Relaxed structures from a DFT study of these cases:
- MoO2Br2 adsorbed on Si(100)-(2×1), with one H on each dimer atom
- the reaction Si-H* + MoO2Br2 → Si-(MoO2Br2·H)* on Si(100)-(2×1), with one H on each dimer atom
- the reaction MoO2Br2 → MoOBr2(H)* + O* (in which its Mo-O bond parts, with what it took from the surface in brackets) on Si(100)-(2×1), with one H on each dimer atom
- the reaction Si-H* + MoO2Br2 → Si-Br* + MoHO2Br on Si(100)-(2×1), with one H on each dimer atom
- the reaction MoO2Br2 → MoO2Br* + Br* (opening one of the surface's Si-Si bonds) on Si(100)-(2×1), with one H on each dimer atom

They can include metastable forms and reference structures, such as a clean host or a free molecule. Learned potentials proposed many of the starting structures, and made any amorphous part.

A slab (2 Br, 24 H, 1 Mo, 2 O and 56 Si atoms), relaxed in r2SCAN+rVV10 with the first 32 atoms held:
85
Lattice="10.8715 0 0 0 10.8715 0 0 0 30" pbc="T T F"
H 0.806 0.806 6.006
H 6.239 0.804 6
H 1.912 1.912 6.006
H 7.35 1.914 6
H 3.524 3.524 6.006
H 8.957 3.522 6
H 4.63 4.63 6.006
H 10.068 4.632 6
H 0.804 6.239 6
H 6.242 6.242 6.006
H 7.348 7.348 6.006
H 1.914 7.35 6
H 3.522 8.957 6
H 8.959 8.959 6.006
H 4.632 10.068 6
H 10.066 10.066 6.006
Si 0 0 6.928
Si 5.436 0 6.928
Si 2.718 2.718 6.928
Si 8.154 2.718 6.928
Si 0 5.436 6.928
Si 5.436 5.436 6.928
Si 2.718 8.154 6.928
Si 8.154 8.154 6.928
Si 4.077 1.359 8.287
Si 9.513 1.359 8.287
Si 1.359 4.077 8.287
Si 6.795 4.077 8.287
Si 4.077 6.795 8.287
Si 9.513 6.795 8.287
Si 1.359 9.513 8.287
Si 6.795 9.513 8.287
Si 8.132 0.023 9.644
Si 5.458 2.696 9.644
Si 10.85 2.742 9.642
Si 8.178 5.414 9.643
Si 2.694 5.46 9.645
Si 0.024 8.131 9.646
Si 5.411 8.176 9.641
Si 2.74 10.847 9.643
Si 1.36 1.359 10.915
Si 4.075 4.077 10.92
Si 6.793 6.795 10.915
Si 9.513 9.513 10.921
Si 6.796 1.359 11.082
Si 9.521 4.084 11.081
Si 1.359 6.794 11.089
Si 4.072 9.506 11.082
Si 0.002 0.004 12.234
Si 2.714 2.719 12.233
Si 5.435 5.439 12.234
Si 8.152 8.151 12.232
Si 8.162 2.725 12.472
Si 0.006 5.437 12.496
Si 2.717 8.148 12.495
Si 5.43 10.865 12.473
Si 9.593 1.299 13.719
Si 3.999 1.425 13.712
Si 1.439 3.998 13.737
Si 6.731 4.155 13.71
Si 4.155 6.714 13.741
Si 9.431 6.869 13.731
Si 6.86 9.434 13.715
Si 1.287 9.596 13.732
Si 4.959 3.198 14.92
Si 3.26 4.889 14.933
Si 7.645 5.939 14.948
Si 10.327 8.698 14.905
Si 8.633 10.394 14.924
Si 2.212 0.515 14.951
Si 0.507 2.216 14.956
Si 5.947 7.646 14.951
O 0.17 5.692 16.232
H 2.6 0.146 16.345
H 5.336 2.823 16.316
H 8.009 5.547 16.341
H 5.58 8.032 16.347
H 10.659 8.382 16.33
H 8.268 10.755 16.326
H 0.13 2.586 16.352
H 2.939 5.202 16.354
Br 2.374 7.902 17.692
Mo 0.567 6.31 17.75
O 1.089 5.008 18.665
Br 9.468 7.142 18.834

A slab (2 Br, 24 H, 1 Mo, 2 O and 56 Si atoms), relaxed in r2SCAN+rVV10 with the first 32 atoms held:
85
Lattice="10.8715 0 0 0 10.8715 0 0 0 30" pbc="T T F"
H 0.806 0.806 6.006
H 6.239 0.804 6
H 1.912 1.912 6.006
H 7.35 1.914 6
H 3.524 3.524 6.006
H 8.957 3.522 6
H 4.63 4.63 6.006
H 10.068 4.632 6
H 0.804 6.239 6
H 6.242 6.242 6.006
H 7.348 7.348 6.006
H 1.914 7.35 6
H 3.522 8.957 6
H 8.959 8.959 6.006
H 4.632 10.068 6
H 10.066 10.066 6.006
Si 0 0 6.928
Si 5.436 0 6.928
Si 2.718 2.718 6.928
Si 8.154 2.718 6.928
Si 0 5.436 6.928
Si 5.436 5.436 6.928
Si 2.718 8.154 6.928
Si 8.154 8.154 6.928
Si 4.077 1.359 8.287
Si 9.513 1.359 8.287
Si 1.359 4.077 8.287
Si 6.795 4.077 8.287
Si 4.077 6.795 8.287
Si 9.513 6.795 8.287
Si 1.359 9.513 8.287
Si 6.795 9.513 8.287
Si 8.136 0.022 9.64
Si 5.457 2.697 9.645
Si 10.862 2.735 9.644
Si 8.167 5.416 9.644
Si 2.694 5.464 9.647
Si 0.026 8.131 9.643
Si 5.412 8.161 9.638
Si 2.734 10.861 9.649
Si 4.076 4.084 10.921
Si 6.773 6.779 10.938
Si 9.52 9.516 10.917
Si 1.375 1.381 10.955
Si 6.799 1.356 11.072
Si 9.522 4.08 11.056
Si 1.36 6.801 11.091
Si 4.064 9.49 11.055
Si 8.146 8.154 12.216
Si 0.013 10.867 12.245
Si 2.738 2.763 12.284
Si 5.419 5.408 12.281
Si 8.183 2.718 12.449
Si 5.434 10.829 12.426
Si 10.851 5.447 12.47
Si 2.711 8.166 12.498
Si 9.599 1.296 13.712
Si 4.024 1.367 13.673
Si 6.772 4.127 13.718
Si 9.417 6.877 13.708
Si 6.867 9.436 13.7
Si 1.397 4.053 13.756
Si 4.154 6.751 13.754
Si 1.277 9.59 13.766
Si 2.219 0.533 14.94
Si 10.312 8.674 14.932
Si 8.635 10.392 14.916
Si 0.506 2.225 14.95
Si 5.22 2.893 14.974
Si 7.654 5.94 14.952
Si 5.965 7.659 14.955
Si 3.018 5.156 15.09
O 4.062 3.943 15.483
H 1.864 6.703 15.732
H 5.845 2.273 16.176
H 2.63 0.229 16.338
H 0.119 2.573 16.348
H 8.051 5.574 16.343
H 5.599 8.063 16.344
H 10.579 8.284 16.34
H 8.247 10.762 16.31
Mo 2.289 6.192 17.294
O 0.949 5.272 17.632
Br 2.189 8.563 17.752
Br 4.379 5.42 18.232

A slab (2 Br, 24 H, 1 Mo, 2 O and 56 Si atoms), relaxed in r2SCAN+rVV10 with the first 32 atoms held:
85
Lattice="10.8715 0 0 0 10.8715 0 0 0 30" pbc="T T F"
H 0.806 0.806 6.006
H 6.239 0.804 6
H 1.912 1.912 6.006
H 7.35 1.914 6
H 3.524 3.524 6.006
H 8.957 3.522 6
H 4.63 4.63 6.006
H 10.068 4.632 6
H 0.804 6.239 6
H 6.242 6.242 6.006
H 7.348 7.348 6.006
H 1.914 7.35 6
H 3.522 8.957 6
H 8.959 8.959 6.006
H 4.632 10.068 6
H 10.066 10.066 6.006
Si 0 0 6.928
Si 5.436 0 6.928
Si 2.718 2.718 6.928
Si 8.154 2.718 6.928
Si 0 5.436 6.928
Si 5.436 5.436 6.928
Si 2.718 8.154 6.928
Si 8.154 8.154 6.928
Si 4.077 1.359 8.287
Si 9.513 1.359 8.287
Si 1.359 4.077 8.287
Si 6.795 4.077 8.287
Si 4.077 6.795 8.287
Si 9.513 6.795 8.287
Si 1.359 9.513 8.287
Si 6.795 9.513 8.287
Si 8.131 0.025 9.643
Si 5.461 2.695 9.643
Si 10.847 2.741 9.644
Si 8.177 5.411 9.644
Si 2.695 5.459 9.643
Si 0.023 8.131 9.643
Si 5.413 8.176 9.643
Si 2.74 10.849 9.644
Si 1.357 1.358 10.918
Si 4.08 4.078 10.916
Si 6.794 6.792 10.918
Si 9.514 9.515 10.917
Si 6.801 1.365 11.084
Si 9.51 4.074 11.087
Si 1.356 6.792 11.082
Si 4.077 9.513 11.082
Si 10.868 0.003 12.238
Si 2.719 2.719 12.228
Si 5.438 5.432 12.238
Si 8.155 8.154 12.227
Si 5.44 0.005 12.475
Si 8.155 2.72 12.499
Si 10.869 5.433 12.485
Si 2.715 8.151 12.479
Si 9.589 1.283 13.742
Si 4.006 1.437 13.714
Si 1.438 4 13.722
Si 6.718 4.154 13.742
Si 4.147 6.718 13.719
Si 9.435 6.873 13.723
Si 6.872 9.442 13.713
Si 1.282 9.583 13.72
Si 2.228 0.494 14.93
Si 0.532 2.195 14.933
Si 4.92 3.224 14.944
Si 3.222 4.93 14.944
Si 7.63 5.967 14.934
Si 5.93 7.663 14.93
Si 10.366 8.657 14.944
Si 8.66 10.355 14.944
H 2.605 0.122 16.327
H 0.21 2.561 16.344
H 5.267 2.831 16.341
O 8.203 2.761 16.314
H 2.842 5.307 16.338
H 7.994 5.644 16.345
H 5.558 8.041 16.327
H 10.742 8.278 16.338
H 8.264 10.701 16.341
Mo 8.579 3.123 17.916
O 9.753 4.32 17.918
Br 9.423 1.165 19.004
Br 6.617 3.919 19.033

A slab (2 Br, 24 H, 1 Mo, 2 O and 56 Si atoms), relaxed in r2SCAN+rVV10 with the first 32 atoms held:
85
Lattice="10.8715 0 0 0 10.8715 0 0 0 30" pbc="T T F"
H 0.806 0.806 6.006
H 6.239 0.804 6
H 1.912 1.912 6.006
H 7.35 1.914 6
H 3.524 3.524 6.006
H 8.957 3.522 6
H 4.63 4.63 6.006
H 10.068 4.632 6
H 0.804 6.239 6
H 6.242 6.242 6.006
H 7.348 7.348 6.006
H 1.914 7.35 6
H 3.522 8.957 6
H 8.959 8.959 6.006
H 4.632 10.068 6
H 10.066 10.066 6.006
Si 0 0 6.928
Si 5.436 0 6.928
Si 2.718 2.718 6.928
Si 8.154 2.718 6.928
Si 0 5.436 6.928
Si 5.436 5.436 6.928
Si 2.718 8.154 6.928
Si 8.154 8.154 6.928
Si 4.077 1.359 8.287
Si 9.513 1.359 8.287
Si 1.359 4.077 8.287
Si 6.795 4.077 8.287
Si 4.077 6.795 8.287
Si 9.513 6.795 8.287
Si 1.359 9.513 8.287
Si 6.795 9.513 8.287
Si 8.132 0.022 9.644
Si 5.466 2.69 9.631
Si 10.855 2.741 9.646
Si 8.173 5.414 9.639
Si 2.694 5.458 9.643
Si 0.023 8.127 9.64
Si 5.411 8.178 9.647
Si 2.732 10.859 9.659
Si 4.11 4.093 10.895
Si 6.804 6.801 10.919
Si 9.518 9.511 10.912
Si 1.368 1.391 10.956
Si 6.79 1.358 11.078
Si 9.505 4.07 11.07
Si 1.343 6.781 11.083
Si 4.062 9.503 11.091
Si 5.458 5.428 12.23
Si 8.163 8.155 12.238
Si 0 10.866 12.237
Si 2.781 2.766 12.251
Si 5.425 0.002 12.475
Si 8.154 2.717 12.476
Si 10.831 5.443 12.486
Si 2.69 8.132 12.487
Si 9.497 1.2 13.714
Si 4.019 1.446 13.738
Si 1.27 3.859 13.662
Si 6.754 4.163 13.728
Si 4.142 6.691 13.699
Si 6.839 9.422 13.702
Si 1.266 9.569 13.729
Si 9.42 6.88 13.764
Si 2.225 0.476 14.924
Si 0.434 2.063 14.873
Si 5.902 7.655 14.91
Si 5.047 3.162 14.983
Si 7.61 5.977 14.97
Si 10.346 8.672 14.976
Si 8.595 10.317 14.96
O 1.949 4.511 15.128
Si 3.574 5.028 15.266
H 2.573 0.132 16.332
H 5.52 2.701 16.32
H 5.498 8.042 16.293
H 8.228 10.743 16.341
H 7.888 5.672 16.394
H 10.712 8.332 16.375
H 0.174 2.159 16.533
O 9.757 4.166 16.587
H 3.762 5.531 16.644
Mo 0.517 3.91 16.73
Br 1.202 6.133 17.688
Br 1.383 2.802 18.747

A slab (2 Br, 24 H, 1 Mo, 2 O and 56 Si atoms), relaxed in r2SCAN+rVV10 with the first 32 atoms held:
85
Lattice="10.8715 0 0 0 10.8715 0 0 0 30" pbc="T T F"
H 0.806 0.806 6.006
H 6.239 0.804 6
H 1.912 1.912 6.006
H 7.35 1.914 6
H 3.524 3.524 6.006
H 8.957 3.522 6
H 4.63 4.63 6.006
H 10.068 4.632 6
H 0.804 6.239 6
H 6.242 6.242 6.006
H 7.348 7.348 6.006
H 1.914 7.35 6
H 3.522 8.957 6
H 8.959 8.959 6.006
H 4.632 10.068 6
H 10.066 10.066 6.006
Si 0 0 6.928
Si 5.436 0 6.928
Si 2.718 2.718 6.928
Si 8.154 2.718 6.928
Si 0 5.436 6.928
Si 5.436 5.436 6.928
Si 2.718 8.154 6.928
Si 8.154 8.154 6.928
Si 4.077 1.359 8.287
Si 9.513 1.359 8.287
Si 1.359 4.077 8.287
Si 6.795 4.077 8.287
Si 4.077 6.795 8.287
Si 9.513 6.795 8.287
Si 1.359 9.513 8.287
Si 6.795 9.513 8.287
Si 8.132 0.024 9.642
Si 5.46 2.696 9.643
Si 10.848 2.742 9.645
Si 8.177 5.413 9.646
Si 2.694 5.458 9.642
Si 0.023 8.129 9.643
Si 5.414 8.176 9.644
Si 2.741 10.85 9.644
Si 1.358 1.36 10.919
Si 4.075 4.077 10.915
Si 6.795 6.795 10.921
Si 9.513 9.513 10.915
Si 6.803 1.366 11.082
Si 9.512 4.076 11.089
Si 1.353 6.788 11.082
Si 4.078 9.512 11.083
Si 10.868 0 12.232
Si 2.717 2.721 12.234
Si 5.435 5.432 12.233
Si 8.155 8.157 12.236
Si 5.444 0.006 12.472
Si 8.158 2.72 12.496
Si 10.869 5.431 12.495
Si 2.712 8.147 12.473
Si 9.592 1.279 13.735
Si 4.013 1.437 13.711
Si 1.437 3.997 13.74
Si 6.714 4.152 13.733
Si 4.142 6.716 13.715
Si 9.439 6.877 13.734
Si 6.875 9.452 13.721
Si 1.282 9.578 13.713
Si 2.24 0.479 14.921
Si 0.541 2.17 14.93
Si 4.927 3.222 14.948
Si 7.609 5.979 14.912
Si 5.915 7.675 14.925
Si 3.229 4.928 14.951
Si 10.366 8.667 14.951
Si 8.662 10.369 14.957
O 8.325 2.955 16.231
H 2.613 0.107 16.318
H 5.291 2.83 16.341
H 2.862 5.314 16.346
H 7.94 5.666 16.337
H 5.549 8.036 16.327
H 10.754 8.297 16.344
H 0.219 2.484 16.351
H 8.285 10.744 16.352
Br 10.526 5.163 17.71
Mo 8.742 3.545 17.754
O 9.28 2.228 18.637
Br 6.78 4.35 18.871

A slab (2 Br, 24 H, 1 Mo, 2 O and 56 Si atoms), relaxed in r2SCAN+rVV10 with the first 32 atoms held:
85
Lattice="10.8715 0 0 0 10.8715 0 0 0 30" pbc="T T F"
H 0.806 0.806 6.006
H 6.239 0.804 6
H 1.912 1.912 6.006
H 7.35 1.914 6
H 3.524 3.524 6.006
H 8.957 3.522 6
H 4.63 4.63 6.006
H 10.068 4.632 6
H 0.804 6.239 6
H 6.242 6.242 6.006
H 7.348 7.348 6.006
H 1.914 7.35 6
H 3.522 8.957 6
H 8.959 8.959 6.006
H 4.632 10.068 6
H 10.066 10.066 6.006
Si 0 0 6.928
Si 5.436 0 6.928
Si 2.718 2.718 6.928
Si 8.154 2.718 6.928
Si 0 5.436 6.928
Si 5.436 5.436 6.928
Si 2.718 8.154 6.928
Si 8.154 8.154 6.928
Si 4.077 1.359 8.287
Si 9.513 1.359 8.287
Si 1.359 4.077 8.287
Si 6.795 4.077 8.287
Si 4.077 6.795 8.287
Si 9.513 6.795 8.287
Si 1.359 9.513 8.287
Si 6.795 9.513 8.287
Si 8.134 0.023 9.644
Si 5.457 2.706 9.646
Si 10.845 2.743 9.647
Si 2.696 5.462 9.646
Si 0.034 8.126 9.643
Si 5.417 8.164 9.642
Si 2.739 10.848 9.624
Si 8.165 5.417 9.657
Si 1.35 1.335 10.901
Si 4.071 4.085 10.93
Si 9.521 9.505 10.907
Si 6.769 6.782 10.955
Si 4.08 9.518 11.047
Si 6.797 1.372 11.076
Si 9.515 4.089 11.094
Si 1.382 6.807 11.097
Si 2.736 2.668 12.199
Si 8.18 8.134 12.221
Si 10.866 10.863 12.237
Si 5.373 5.45 12.312
Si 5.452 10.844 12.443
Si 8.136 2.74 12.493
Si 0.017 5.452 12.492
Si 2.715 8.221 12.485
Si 9.569 1.284 13.704
Si 3.997 1.353 13.685
Si 1.393 3.896 13.655
Si 9.449 6.869 13.742
Si 6.938 9.474 13.677
Si 6.694 4.163 13.769
Si 4.246 6.956 13.768
Si 1.26 9.595 13.764
Si 0.47 2.176 14.925
Si 8.67 10.391 14.937
Si 2.197 0.512 14.957
Si 5.016 3.011 14.982
Si 7.67 5.947 14.974
O 3.411 6.084 14.973
Si 6.081 7.748 14.975
Si 10.342 8.668 14.98
Si 3.106 4.416 15.147
H 0.118 2.635 16.3
H 5.428 2.555 16.339
H 8.238 10.775 16.312
H 2.596 0.251 16.363
H 8.053 5.576 16.365
H 5.717 8.134 16.362
H 10.669 8.299 16.38
H 2.063 4.373 16.619
Br 2.785 8.382 17.02
Mo 2.854 5.879 17.093
Br 0.56 5.909 18.08
O 3.978 5.406 18.206

A slab (2 Br, 24 H, 1 Mo, 2 O and 56 Si atoms), relaxed in r2SCAN+rVV10 with the first 32 atoms held:
85
Lattice="10.8715 0 0 0 10.8715 0 0 0 30" pbc="T T F"
H 0.806 0.806 6.005
H 6.239 0.804 6
H 1.912 1.912 6.005
H 7.35 1.914 6
H 3.524 3.524 6.005
H 8.957 3.522 6
H 4.63 4.63 6.005
H 10.068 4.632 6
H 0.804 6.239 6
H 6.242 6.242 6.005
H 7.348 7.348 6.005
H 1.914 7.35 6
H 3.522 8.957 6
H 8.959 8.959 6.005
H 4.632 10.068 6
H 10.066 10.066 6.005
Si 0 0 6.928
Si 5.436 0 6.928
Si 2.718 2.718 6.928
Si 8.154 2.718 6.928
Si 0 5.436 6.928
Si 5.436 5.436 6.928
Si 2.718 8.154 6.928
Si 8.154 8.154 6.928
Si 4.077 1.359 8.287
Si 9.513 1.359 8.287
Si 1.359 4.077 8.287
Si 6.795 4.077 8.287
Si 4.077 6.795 8.287
Si 9.513 6.795 8.287
Si 1.359 9.513 8.287
Si 6.795 9.513 8.287
Si 8.135 0.02 9.643
Si 5.462 2.692 9.648
Si 10.868 2.734 9.638
Si 8.15 5.424 9.641
Si 2.692 5.464 9.648
Si 0.028 8.128 9.648
Si 5.418 8.159 9.641
Si 2.732 10.869 9.644
Si 4.078 4.081 10.918
Si 9.517 9.511 10.921
Si 1.384 1.39 10.962
Si 9.51 4.079 11.021
Si 6.761 6.772 10.965
Si 4.074 9.508 11.035
Si 6.8 1.352 11.083
Si 1.362 6.795 11.099
Si 0.011 0.006 12.234
Si 8.149 8.146 12.233
Si 2.762 2.765 12.3
Si 5.391 5.394 12.312
Si 8.199 2.724 12.435
Si 10.828 5.42 12.444
Si 5.429 10.83 12.443
Si 2.739 8.185 12.468
Si 9.597 1.288 13.716
Si 4.026 1.381 13.716
Si 1.364 4.009 13.725
Si 6.794 4.135 13.712
Si 9.432 6.866 13.718
Si 6.867 9.428 13.719
Si 1.294 9.601 13.726
Si 4.15 6.771 13.767
H 1.372 6.787 14.769
Si 10.353 8.675 14.916
Si 8.655 10.372 14.922
Si 2.218 0.511 14.964
Si 0.502 2.204 14.969
Si 5.606 2.567 14.977
Si 2.42 5.702 14.967
Si 7.67 5.933 14.971
Si 5.971 7.645 14.979
H 6.586 1.572 15.5
H 10.695 8.325 16.322
H 8.291 10.737 16.322
H 2.603 0.14 16.355
H 0.119 2.588 16.358
H 8.061 5.548 16.356
H 5.604 8.038 16.371
Br 4.694 3.511 16.784
O 0.159 5.78 17.346
Mo 1.821 6.052 17.421
Br 2.511 8.28 18.005
O 2.504 4.884 18.417

A slab (1 Br, 23 H and 56 Si atoms), relaxed in r2SCAN+rVV10 with the first 32 atoms held:
80
Lattice="10.8715 0 0 0 10.8715 0 0 0 30" pbc="T T F"
H 0.806 0.806 6.005
H 6.239 0.804 6
H 1.912 1.912 6.005
H 7.35 1.914 6
H 3.524 3.524 6.005
H 8.957 3.522 6
H 4.63 4.63 6.005
H 10.068 4.632 6
H 0.804 6.239 6
H 6.242 6.242 6.005
H 7.348 7.348 6.005
H 1.914 7.35 6
H 3.522 8.957 6
H 8.959 8.959 6.005
H 4.632 10.068 6
H 10.066 10.066 6.005
Si 0 0 6.928
Si 5.436 0 6.928
Si 2.718 2.718 6.928
Si 8.154 2.718 6.928
Si 0 5.436 6.928
Si 5.436 5.436 6.928
Si 2.718 8.154 6.928
Si 8.154 8.154 6.928
Si 4.077 1.359 8.287
Si 9.513 1.359 8.287
Si 1.359 4.077 8.287
Si 6.795 4.077 8.287
Si 4.077 6.795 8.287
Si 9.513 6.795 8.287
Si 1.359 9.513 8.287
Si 6.795 9.513 8.287
Si 8.13 0.024 9.643
Si 5.458 2.695 9.643
Si 10.848 2.741 9.644
Si 8.177 5.414 9.642
Si 2.695 5.459 9.644
Si 0.025 8.129 9.643
Si 5.413 8.177 9.644
Si 2.74 10.849 9.642
Si 1.36 1.36 10.918
Si 4.077 4.077 10.919
Si 6.794 6.794 10.918
Si 9.514 9.511 10.914
Si 6.794 1.36 11.083
Si 9.513 4.079 11.083
Si 1.36 6.794 11.086
Si 4.075 9.513 11.083
Si 2.719 2.717 12.236
Si 5.437 5.435 12.235
Si 8.159 8.151 12.231
Si 0.003 10.866 12.23
Si 5.43 0.004 12.482
Si 8.149 2.724 12.482
Si 0.002 5.433 12.487
Si 2.72 8.152 12.487
Si 9.595 1.295 13.712
Si 3.999 1.437 13.731
Si 1.436 3.997 13.729
Si 6.717 4.155 13.731
Si 4.156 6.717 13.728
Si 9.437 6.868 13.728
Si 6.859 9.43 13.712
Si 1.286 9.588 13.728
Si 2.21 0.506 14.95
Si 3.227 4.927 14.947
Si 7.647 5.944 14.95
Si 10.368 8.658 14.943
Si 8.663 10.363 14.898
Si 0.507 2.208 14.95
Si 4.93 3.224 14.952
Si 5.944 7.647 14.951
H 2.587 0.126 16.343
H 0.118 2.586 16.34
H 5.307 2.847 16.346
H 2.847 5.308 16.34
H 8.027 5.567 16.343
H 5.566 8.035 16.34
H 10.715 8.311 16.352
Br 8.06 0.094 16.984

A molecule (1 Br, 1 H, 1 Mo and 2 O atoms), relaxed in r2SCAN+rVV10:
5
pbc="F F F"
H -0.575 -0.988 -1.279
Mo -0.073 0.057 -0.018
O -1.396 0.159 1.006
O 0.142 1.546 -0.758
Br 1.901 -0.774 1.049

A slab (2 Br, 24 H, 1 Mo, 2 O and 56 Si atoms), relaxed in r2SCAN+rVV10 with the first 32 atoms held:
85
Lattice="10.8715 0 0 0 10.8715 0 0 0 30" pbc="T T F"
H 0.806 0.806 6.006
H 6.239 0.804 6
H 1.912 1.912 6.006
H 7.35 1.914 6
H 3.524 3.524 6.006
H 8.957 3.522 6
H 4.63 4.63 6.006
H 10.068 4.632 6
H 0.804 6.239 6
H 6.242 6.242 6.006
H 7.348 7.348 6.006
H 1.914 7.35 6
H 3.522 8.957 6
H 8.959 8.959 6.006
H 4.632 10.068 6
H 10.066 10.066 6.006
Si 0 0 6.928
Si 5.436 0 6.928
Si 2.718 2.718 6.928
Si 8.154 2.718 6.928
Si 0 5.436 6.928
Si 5.436 5.436 6.928
Si 2.718 8.154 6.928
Si 8.154 8.154 6.928
Si 4.077 1.359 8.287
Si 9.513 1.359 8.287
Si 1.359 4.077 8.287
Si 6.795 4.077 8.287
Si 4.077 6.795 8.287
Si 9.513 6.795 8.287
Si 1.359 9.513 8.287
Si 6.795 9.513 8.287
Si 8.135 0.021 9.64
Si 5.458 2.696 9.644
Si 10.862 2.735 9.643
Si 8.167 5.417 9.643
Si 2.694 5.464 9.646
Si 0.025 8.132 9.644
Si 5.413 8.163 9.64
Si 2.735 10.86 9.649
Si 4.077 4.082 10.919
Si 6.775 6.78 10.939
Si 9.518 9.515 10.919
Si 1.375 1.379 10.952
Si 6.798 1.355 11.074
Si 9.521 4.082 11.055
Si 1.36 6.802 11.09
Si 4.066 9.494 11.059
Si 8.146 8.153 12.222
Si 0.012 10.867 12.244
Si 2.738 2.758 12.279
Si 5.421 5.407 12.277
Si 8.183 2.718 12.447
Si 5.433 10.835 12.436
Si 10.851 5.449 12.469
Si 2.713 8.166 12.498
Si 9.598 1.295 13.71
Si 4.023 1.378 13.684
Si 1.396 4.046 13.744
Si 6.775 4.127 13.715
Si 4.154 6.745 13.748
Si 9.421 6.878 13.715
Si 6.863 9.434 13.708
Si 1.278 9.592 13.764
Si 2.216 0.535 14.942
Si 0.503 2.225 14.948
Si 10.315 8.68 14.934
Si 8.633 10.394 14.918
Si 5.217 2.914 14.982
Si 7.656 5.937 14.951
Si 5.962 7.65 14.956
Si 3.003 5.16 15.08
O 4.083 3.987 15.498
H 1.928 6.78 15.616
H 5.84 2.289 16.184
H 2.62 0.228 16.342
H 0.117 2.578 16.345
H 8.048 5.568 16.343
H 5.591 8.036 16.349
H 10.588 8.302 16.346
H 8.247 10.769 16.31
Mo 2.034 6.194 17.203
O 0.543 5.463 17.274
Br 2.301 8.536 17.74
Br 3.77 5.034 18.415

A slab (2 Br, 24 H, 1 Mo, 2 O and 56 Si atoms), relaxed in r2SCAN+rVV10 with the first 32 atoms held:
85
Lattice="10.8715 0 0 0 10.8715 0 0 0 30" pbc="T T F"
H 0.806 0.806 6.005
H 6.239 0.804 6
H 1.912 1.912 6.005
H 7.35 1.914 6
H 3.524 3.524 6.005
H 8.957 3.522 6
H 4.63 4.63 6.005
H 10.068 4.632 6
H 0.804 6.239 6
H 6.242 6.242 6.005
H 7.348 7.348 6.005
H 1.914 7.35 6
H 3.522 8.957 6
H 8.959 8.959 6.005
H 4.632 10.068 6
H 10.066 10.066 6.005
Si 0 0 6.928
Si 5.436 0 6.928
Si 2.718 2.718 6.928
Si 8.154 2.718 6.928
Si 0 5.436 6.928
Si 5.436 5.436 6.928
Si 2.718 8.154 6.928
Si 8.154 8.154 6.928
Si 4.077 1.359 8.287
Si 9.513 1.359 8.287
Si 1.359 4.077 8.287
Si 6.795 4.077 8.287
Si 4.077 6.795 8.287
Si 9.513 6.795 8.287
Si 1.359 9.513 8.287
Si 6.795 9.513 8.287
Si 8.134 0.021 9.642
Si 5.459 2.695 9.644
Si 10.861 2.738 9.643
Si 8.166 5.418 9.643
Si 2.694 5.462 9.647
Si 0.024 8.131 9.644
Si 5.414 8.165 9.643
Si 2.736 10.858 9.646
Si 1.374 1.376 10.945
Si 4.077 4.079 10.919
Si 6.777 6.781 10.94
Si 9.515 9.513 10.919
Si 6.798 1.356 11.077
Si 9.52 4.084 11.056
Si 1.358 6.8 11.089
Si 4.068 9.5 11.062
Si 0.009 -0.001 12.237
Si 8.149 8.151 12.229
Si 2.739 2.747 12.274
Si 5.421 5.406 12.274
Si 8.183 2.72 12.448
Si 5.431 10.844 12.447
Si 10.85 5.449 12.473
Si 2.712 8.165 12.49
Si 9.598 1.295 13.71
Si 4.021 1.389 13.705
Si 1.394 4.029 13.73
Si 6.775 4.131 13.714
Si 4.148 6.741 13.741
Si 9.424 6.879 13.729
Si 6.86 9.434 13.709
Si 1.278 9.595 13.749
Si 10.32 8.693 14.932
Si 8.632 10.397 14.916
Si 2.214 0.521 14.951
Si 0.504 2.217 14.952
Si 5.213 2.941 14.998
Si 7.651 5.94 14.954
Si 5.953 7.649 14.952
Si 2.984 5.158 15.063
O 4.107 4.043 15.525
H 2.013 6.836 15.593
H 5.835 2.313 16.197
H 2.601 0.175 16.348
H 0.118 2.581 16.346
H 8.026 5.567 16.348
H 5.578 8.036 16.345
H 10.614 8.353 16.349
H 8.254 10.772 16.311
O 0.199 5.599 16.811
Mo 1.753 6.116 17.1
Br 2.29 8.335 17.898
Br 2.993 4.515 18.419
